Relaxed crystal structures

Ti5MnCo6 (Cmmm), relaxed in r2SCAN:
{"group": "Cmmm", "cell": {"a": 4.201, "b": 12.599, "c": 5.938}, "sites": [["Ti", "2a", 0, 0, 0], ["Ti", "4i", 0, 0.3328, 0], ["Ti", "4j", 0, 0.3376, 0.5], ["Mn", "2d", 0, 0, 0.5], ["Co", "4l", 0, 0.5, 0.2456], ["Co", "8n", 0, 0.1686, 0.2501]]}

Ti5MnCo6 (Immm), relaxed in r2SCAN:
{"group": "Immm", "cell": {"a": 4.202, "b": 5.936, "c": 12.594}, "sites": [["Ti", "2a", 0, 0, 0], ["Ti", "4i", 0, 0, 0.3376], ["Ti", "4j", 0.5, 0, 0.1675], ["Co", "4h", 0, 0.2552, 0.5], ["Co", "8l", 0, 0.2471, 0.1686], ["Mn", "2d", 0.5, 0, 0.5]]}

Ti5Co6Al (Immm), relaxed in r2SCAN:
{"group": "Immm", "cell": {"a": 4.191, "b": 5.935, "c": 12.575}, "sites": [["Ti", "2a", 0, 0, 0], ["Ti", "4i", 0, 0, 0.3384], ["Ti", "4j", 0.5, 0, 0.1681], ["Co", "4h", 0, 0.2566, 0.5], ["Co", "8l", 0, 0.2471, 0.1686], ["Al", "2d", 0.5, 0, 0.5]]}
